Relaxed point defects in LaNi2Rh3 (P6/mmm)

Each is one defect in a periodic cell, named by the atoms that it adds and removes. Nearby atoms may have rearranged, and its site needn't be the most stable one. Unless it was free, the lattice is the bulk crystal's, which may come from another functional.

One La vacancy (La7Ni16Rh24), relaxed in r2SCAN:
47
Lattice="-2.6284 4.5524 8.0161 2.6284 -4.5524 8.0161 10.5134 0 0" pbc="T T T"
La 5.257 0 0
Rh 2.624 0.008 2.045
Rh 7.89 -0.008 2.045
La 0 0 3.928
Ni 2.667 -1.495 4.008
La 5.257 0 4.008
Ni 7.847 1.495 4.008
Ni 7.875 -1.523 4.07
Ni 2.638 1.523 4.07
Rh 1.312 -2.273 5.958
Rh 3.947 -2.284 5.971
Rh -1.312 2.273 5.958
Rh 6.566 2.284 5.971
Rh 6.553 -2.286 6.057
Rh 9.214 -2.282 6.075
Rh 2.626 -0.016 6.075
Rh 7.887 0.016 6.075
Rh 1.299 2.282 6.075
Rh 3.96 2.286 6.057
Ni 5.055 -3.152 8.016
Ni 10.739 -3.156 8.016
Ni 2.621 -1.773 8.016
Ni 7.868 -1.527 8.016
La 0 0 8.016
La 5.257 0 8.016
Ni 2.645 1.527 8.016
Ni 7.893 1.773 8.016
Ni -0.225 3.156 8.016
Ni 5.459 3.152 8.016
Rh 6.553 -2.286 9.975
Rh 9.214 -2.282 9.957
Rh 2.626 -0.016 9.957
Rh 7.887 0.016 9.957
Rh 1.299 2.282 9.957
Rh 3.96 2.286 9.975
Rh 1.312 -2.273 10.074
Rh 3.947 -2.284 10.061
Rh -1.312 2.273 10.074
Rh 6.566 2.284 10.061
Ni 2.667 -1.495 12.024
Ni 7.875 -1.523 11.962
La 5.257 0 12.024
Ni 2.638 1.523 11.962
Ni 7.847 1.495 12.024
La 0 0 12.104
Rh 2.624 0.008 13.987
Rh 7.89 -0.008 13.987

One Ni vacancy (La8Ni15Rh24), relaxed in r2SCAN:
47
Lattice="-2.6284 4.5524 8.0161 2.6284 -4.5524 8.0161 10.5134 0 0" pbc="T T T"
Rh 2.625 -0.003 1.993
Rh 7.887 -0.002 1.998
Ni 2.616 -1.525 4.007
Ni 7.896 -1.511 4.008
La 5.259 0.001 4.003
La 10.508 -0.003 4.008
Ni 2.581 1.49 4.008
Ni 7.927 1.542 3.994
Rh 1.326 -2.27 6.025
Rh 3.937 -2.269 6.005
Rh 6.568 -2.276 6.001
Rh 9.199 -2.274 6.018
Rh 2.631 -0.008 6.005
Rh 7.883 0.004 6.006
Rh 1.31 2.274 6.024
Rh 3.941 2.274 6.001
Rh 6.573 2.272 6.006
Rh 9.197 2.275 6.031
La 7.888 -4.551 8.016
La 2.627 -4.476 8.016
Ni 5.269 -3.036 8.016
Ni 10.501 -3.042 8.016
Ni 7.874 -1.506 8.016
La 0.065 -0.039 8.016
La 5.183 -0.043 8.016
Ni 2.633 1.529 8.016
Ni 7.87 1.509 8.016
Ni -0.001 3.034 8.016
Ni 5.261 3.019 8.016
Rh 1.326 -2.27 10.008
Rh 3.937 -2.269 10.028
Rh 6.568 -2.276 10.031
Rh 9.199 -2.274 10.015
Rh 2.631 -0.008 10.028
Rh 7.883 0.004 10.027
Rh 1.31 2.274 10.009
Rh 3.941 2.274 10.031
Rh 6.573 2.272 10.027
Rh 9.197 2.275 10.001
Ni 2.616 -1.525 12.025
Ni 7.896 -1.511 12.024
La 5.259 0.001 12.029
La 10.508 -0.003 12.024
Ni 2.581 1.49 12.024
Ni 7.927 1.542 12.038
Rh 2.625 -0.003 14.04
Rh 7.887 -0.002 14.034

One Rh vacancy (La8Ni16Rh23), relaxed in r2SCAN:
47
Lattice="-2.6284 4.5524 8.0161 2.6284 -4.5524 8.0161 10.5134 0 0" pbc="T T T"
La 5.263 -0.001 0.001
La 10.507 0.001 0.001
Rh 7.885 0 2.004
Ni 2.643 -1.504 3.974
Ni 7.873 -1.519 4.015
La 5.263 -0.001 4.007
La 10.507 0.001 4.007
Ni 2.613 1.504 3.974
Ni 7.897 1.519 4.015
Rh 1.316 -2.275 5.994
Rh 3.943 -2.276 6.012
Rh 6.569 -2.278 6.03
Rh 9.199 -2.276 6.012
Rh 2.628 0 5.977
Rh 7.885 0 6.019
Rh -1.313 2.278 6.03
Rh 1.314 2.276 6.012
Rh 3.941 2.275 5.994
Rh 6.571 2.276 6.012
Ni 10.526 -3.033 8.01
Ni 2.622 -1.507 8.003
Ni 7.894 -1.523 8.015
La 5.258 0.008 8.004
La 10.512 -0.008 8.004
Ni 2.635 1.507 8.003
Ni 7.876 1.523 8.015
Ni 5.244 3.033 8.01
Ni 5.242 -3.049 8.05
Ni 0.015 3.049 8.05
Rh 1.321 -2.283 10.02
Rh 3.964 -2.254 10.02
Rh 6.542 -2.262 10.02
Rh 9.196 -2.287 10.02
Rh 2.628 0 10.02
Rh 7.885 0 10.02
Rh -1.286 2.262 10.02
Rh 1.293 2.254 10.02
Rh 3.936 2.283 10.02
Rh 6.574 2.287 10.02
Ni 2.622 -1.507 12.037
Ni 7.894 -1.523 12.025
La 5.258 0.008 12.036
La 10.512 -0.008 12.036
Ni 2.635 1.507 12.037
Ni 7.876 1.523 12.025
Rh 7.885 0 14.021
Rh 2.628 0 14.063
